Relaxed point defects in K2BiPaO6 (Fm-3m)

Each is one defect in a periodic cell, named by the atoms that it adds and removes. Nearby atoms may have rearranged, and its site needn't be the most stable one. Unless it was free, the lattice is the bulk crystal's, which may come from another functional.

One O vacancy (Bi6K12O35Pa6), relaxed in r2SCAN:
59
Lattice="8.5215 4.2607 -4.2607 4.2607 -8.5215 -4.2607 -12.7822 12.7822 0" pbc="T T T"
O 8.535 -4.279 -6.377
K 6.367 -2.132 -6.403
O 8.499 -0.026 -6.437
K 2.107 2.142 -6.39
K 6.398 2.143 -6.381
O 4.278 4.294 -6.414
K -2.08 6.429 -6.429
K -2.123 10.641 -6.403
O 4.247 0.008 -6.346
O -0.026 4.249 -6.345
K 2.082 6.292 -6.292
O -0.081 8.53 -6.287
O 2.026 -4.2 -4.361
O 4.185 -6.282 -4.257
Pa 4.21 -4.227 -4.273
O -0.089 -2.164 -4.309
Pa -0.051 0.012 -4.295
O 2.126 0.027 -4.298
O -2.235 0.101 -4.321
O -4.447 2.171 -4.257
O -0.019 2.184 -4.279
Bi -8.44 4.26 -4.26
Pa -4.233 4.262 -4.262
O -2.149 4.262 -4.262
Bi 0.01 4.266 -4.266
O 2.136 4.266 -4.266
Pa 4.31 4.268 -4.268
O 6.49 4.264 -4.264
O -4.445 6.359 -4.268
O 4.278 6.414 -4.294
Bi -4.307 8.511 -4.275
Bi 4.205 8.521 -4.272
O -6.396 8.559 -4.288
O -4.274 10.606 -4.268
Pa -4.304 12.75 -4.261
Bi -0.056 12.794 -4.261
O -4.341 14.808 -4.269
O 4.187 -2.084 -4.239
O 6.295 -0.055 -4.175
Bi 4.214 0.014 -4.25
O 4.274 2.116 -4.243
O -0.026 6.345 -4.249
O -2.226 8.435 -4.206
Pa -0.044 8.522 -4.228
O 2.126 8.481 -4.243
O -0.022 10.698 -4.234
O -2.135 12.765 -4.22
K 2.042 -2.219 -2.228
O -0.076 -0.003 -2.24
K 2.083 2.238 -2.238
O -4.447 4.257 -2.171
O -0.019 4.279 -2.184
O -4.334 8.5 -2.177
K -6.412 10.635 -2.159
K -2.092 2.1 -2.1
K -2.151 6.42 -2.114
O -8.611 8.57 -2.097
O -8.706 12.79 -2.098
K -6.48 6.489 -2.041
